Relaxed surfaces of Zr3LiPd2N (Fd-3m)

Miller indices refer to the conventional cell with roughly a = 12.1 Å. A slab's termination, or an adsorbate's site, needn't be the most stable one. Unless it was free, the lattice is the bulk crystal's, which may come from another functional.

A (211) slab (20 Li, 20 N, 40 Pd and 60 Zr atoms), relaxed in r2SCAN with the first 52 atoms held:
140
Lattice="8.5529 0 0 0 20.9502 0 0 0 27.345" pbc="T T F"
Zr 4.809 1.308 11.511
Zr 8.02 1.308 11.511
Zr 4.809 17.021 11.511
Zr 8.02 17.021 11.511
Pd 4.981 8.442 11.61
Pd 7.849 8.442 11.61
Pd 2.138 15.425 11.625
Zr 2.138 3.054 11.823
Zr 2.138 8.291 11.823
Li 2.138 0 12.438
N 6.415 0 12.438
Pd 6.415 6.1 12.438
N 2.138 10.475 12.438
Li 6.415 10.475 12.438
Pd 6.415 14.85 12.438
Zr 2.138 12.659 13.053
Zr 2.138 17.896 13.053
Pd 2.138 5.525 13.251
Pd 4.981 12.508 13.266
Pd 7.849 12.508 13.266
Zr 4.809 3.93 13.365
Zr 8.02 3.93 13.365
Zr 4.809 19.642 13.365
Zr 8.02 19.642 13.365
Li 0 6.983 13.673
Li 4.276 6.983 13.673
N 0 17.458 13.673
N 4.276 17.458 13.673
Zr 0.533 10.037 13.98
Zr 3.744 10.037 13.98
Zr 0.533 15.275 13.98
Zr 3.744 15.275 13.98
Pd 0.704 1.458 14.079
Pd 3.572 1.458 14.079
Pd 6.415 8.442 14.094
Zr 6.415 1.308 14.292
Zr 6.415 17.021 14.292
Li 2.138 3.492 14.907
N 6.415 3.492 14.907
Pd 2.138 7.867 14.907
N 2.138 13.967 14.907
Li 6.415 13.967 14.907
Pd 2.138 20.067 14.907
Zr 6.415 5.675 15.522
Zr 6.415 10.913 15.522
Pd 0.704 5.525 15.735
Pd 3.572 5.525 15.735
Pd 6.415 19.492 15.72
Zr 0.533 12.659 15.834
Zr 3.744 12.659 15.834
Zr 0.533 17.896 15.834
Zr 3.744 17.896 15.834
Li 2.138 14.579 7.352
N 6.415 13.606 7.817
Pd 6.415 19.909 7.826
Zr 2.138 5.663 8.237
Zr 2.138 10.712 8.224
Pd 4.956 5.506 8.453
Pd 7.873 5.506 8.453
Zr 4.767 12.601 8.472
Zr 8.062 12.601 8.472
Zr 4.784 17.853 8.493
Zr 8.045 17.853 8.493
Pd 2.138 19.213 8.45
Li 0.156 20.934 8.479
Li 4.12 20.934 8.479
N 4.299 10.41 8.685
N 8.53 10.41 8.685
Zr 0.563 8.278 9.042
Zr 3.714 8.278 9.042
Zr 0.481 3.071 9.106
Zr 3.796 3.071 9.106
Zr 6.415 15.239 9.144
Pd 6.415 1.441 9.153
Pd 0.586 15.41 9.301
Pd 3.69 15.41 9.301
Zr 6.415 10.078 9.384
Pd 2.138 13.077 9.756
Li 6.415 7.015 9.91
N 6.415 17.478 9.925
Pd 2.138 0.938 9.963
N 2.138 6.963 9.999
Li 2.138 17.355 9.963
Zr 6.415 19.693 10.54
Zr 6.415 3.917 10.566
Pd 0.666 19.456 10.747
Pd 3.611 19.456 10.747
Pd 6.415 12.451 10.82
Zr 0.523 10.913 10.941
Zr 3.754 10.913 10.941
Zr 0.517 5.7 10.955
Zr 3.759 5.7 10.955
N 0.014 3.503 11.187
N 4.262 3.503 11.187
Li 4.289 13.948 11.219
Li 8.54 13.948 11.219
Li 4.295 0.02 16.101
Li 8.534 0.02 16.101
N 0.005 10.467 16.153
N 4.271 10.467 16.153
Zr 4.794 3.06 16.378
Zr 8.035 3.06 16.378
Zr 4.799 8.276 16.432
Zr 8.031 8.276 16.432
Pd 4.938 15.462 16.609
Pd 7.891 15.462 16.609
Pd 2.138 1.416 16.665
Zr 2.138 10.058 16.801
Zr 2.138 15.242 16.816
Pd 6.415 13.103 17.257
Li 2.138 6.91 17.382
N 6.415 6.948 17.37
N 2.138 17.465 17.421
Li 6.415 17.582 17.377
Pd 6.415 0.899 17.516
Zr 2.138 19.693 17.866
Zr 2.138 3.85 17.975
Pd 4.844 19.56 18.083
Pd 7.985 19.56 18.083
Pd 2.138 12.517 18.197
Zr 4.824 5.638 18.3
Zr 8.006 5.638 18.3
Zr 4.848 10.883 18.301
Zr 7.982 10.883 18.301
N 0.058 3.511 18.658
N 4.219 3.511 18.658
Zr 0.337 1.379 18.826
Zr 3.94 1.379 18.826
Pd 0.75 8.377 18.847
Pd 3.526 8.377 18.847
Li 4.421 13.977 18.876
Li 8.408 13.977 18.876
Pd 6.415 15.736 18.886
Zr 0.524 17.122 18.867
Zr 3.753 17.122 18.867
Zr 6.415 3.248 19.104
Zr 6.415 8.32 19.161
N 6.415 10.334 19.512
Pd 2.138 15.048 19.538
Li 2.138 10.466 20.053

A (211) slab (20 Li, 20 N, 40 Pd and 60 Zr atoms), relaxed in r2SCAN with the first 43 atoms held:
140
Lattice="8.5529 0 0 0 20.9502 0 0 0 26.7298" pbc="T T F"
Zr 4.809 1.308 11.511
Zr 8.02 1.308 11.511
Zr 4.809 17.021 11.511
Zr 8.02 17.021 11.511
Pd 4.981 8.442 11.61
Pd 7.849 8.442 11.61
Pd 2.138 15.425 11.625
Zr 2.138 3.054 11.823
Zr 2.138 8.291 11.823
Li 2.138 0 12.438
N 6.415 0 12.438
Pd 6.415 6.1 12.438
N 2.138 10.475 12.438
Li 6.415 10.475 12.438
Pd 6.415 14.85 12.438
Zr 2.138 12.659 13.053
Zr 2.138 17.896 13.053
Pd 2.138 5.525 13.251
Pd 4.981 12.508 13.266
Pd 7.849 12.508 13.266
Zr 4.809 3.93 13.365
Zr 8.02 3.93 13.365
Zr 4.809 19.642 13.365
Zr 8.02 19.642 13.365
Li 0 6.983 13.673
Li 4.276 6.983 13.673
N 0 17.458 13.673
N 4.276 17.458 13.673
Zr 0.533 10.037 13.98
Zr 3.744 10.037 13.98
Zr 0.533 15.275 13.98
Zr 3.744 15.275 13.98
Pd 0.704 1.458 14.079
Pd 3.572 1.458 14.079
Pd 6.415 8.442 14.094
Zr 6.415 1.308 14.292
Zr 6.415 17.021 14.292
Li 2.138 3.492 14.907
N 6.415 3.492 14.907
Pd 2.138 7.867 14.907
N 2.138 13.967 14.907
Li 6.415 13.967 14.907
Pd 2.138 20.067 14.907
Li 6.415 3.504 7.274
Li 2.138 14.625 7.347
N 2.138 3.628 7.832
Pd 6.415 7.836 7.78
N 6.415 13.609 7.828
Pd 6.415 19.918 7.824
Zr 2.138 5.639 8.183
Zr 2.138 10.74 8.212
Li 0.155 0.01 8.47
Li 4.122 0.01 8.47
Pd 5.02 5.571 8.501
Pd 7.81 5.571 8.501
Zr 4.734 12.661 8.479
Zr 8.096 12.661 8.479
Zr 4.785 17.856 8.49
Zr 8.044 17.856 8.49
Pd 2.138 19.209 8.452
N 4.282 10.478 8.696
N 8.547 10.478 8.696
Zr 0.565 3.084 9.039
Zr 3.712 3.084 9.039
Zr 0.495 8.31 9.016
Zr 3.781 8.31 9.016
Pd 6.415 1.457 9.15
Zr 6.415 15.248 9.163
Zr 6.415 10.064 9.289
Pd 0.589 15.41 9.303
Pd 3.688 15.41 9.303
Pd 2.138 13.092 9.811
N 6.415 17.479 9.926
N 2.138 7.015 9.961
Li 2.138 17.359 9.963
Pd 2.138 0.865 10.081
Li 6.415 7.03 10.05
Zr 6.415 3.906 10.544
Zr 6.415 19.692 10.543
Pd 0.667 19.459 10.742
Pd 3.61 19.459 10.742
Pd 6.415 12.447 10.813
Zr 0.528 5.683 10.926
Zr 3.748 5.683 10.926
Zr 0.516 10.907 10.943
Zr 3.761 10.907 10.943
N 4.28 3.494 11.195
N 8.55 3.494 11.195
Li 4.296 13.955 11.23
Li 8.533 13.955 11.23
Zr 6.415 5.691 15.504
Zr 6.415 10.914 15.474
Pd 6.415 19.561 15.702
Pd 0.724 5.516 15.782
Pd 3.552 5.516 15.782
Zr 0.539 17.936 15.829
Zr 3.737 17.936 15.829
Zr 0.527 12.681 15.864
Zr 3.749 12.681 15.864
Li 4.286 0.04 16.104
Li 8.543 0.04 16.104
N 4.296 10.469 16.152
N 8.533 10.469 16.152
Zr 4.798 3.066 16.381
Zr 8.032 3.066 16.381
Zr 4.795 8.264 16.395
Zr 8.034 8.264 16.395
Pd 4.919 15.475 16.625
Pd 7.911 15.475 16.625
Pd 2.138 1.418 16.676
Zr 2.138 10.045 16.766
Zr 2.138 15.299 16.781
N 6.415 6.989 17.352
Pd 6.415 13.039 17.412
N 2.138 17.487 17.407
Li 6.415 17.576 17.383
Pd 6.415 0.893 17.536
Li 2.138 6.951 17.468
Zr 2.138 19.707 17.894
Zr 2.138 3.864 17.98
Pd 4.847 19.557 18.067
Pd 7.983 19.557 18.067
Zr 4.784 10.888 18.23
Zr 8.045 10.888 18.23
Pd 2.138 12.439 18.15
Zr 4.838 5.653 18.302
Zr 7.991 5.653 18.302
N 0.051 3.523 18.662
N 4.225 3.523 18.662
Zr 0.333 1.39 18.832
Zr 3.943 1.39 18.832
Zr 0.521 17.156 18.825
Zr 3.756 17.156 18.825
Pd 0.677 8.482 18.889
Pd 3.599 8.482 18.889
Li 0.035 14.02 18.897
Li 4.242 14.02 18.897
Pd 6.415 15.645 18.888
Zr 6.415 3.242 19.095
Zr 6.415 8.28 19.112
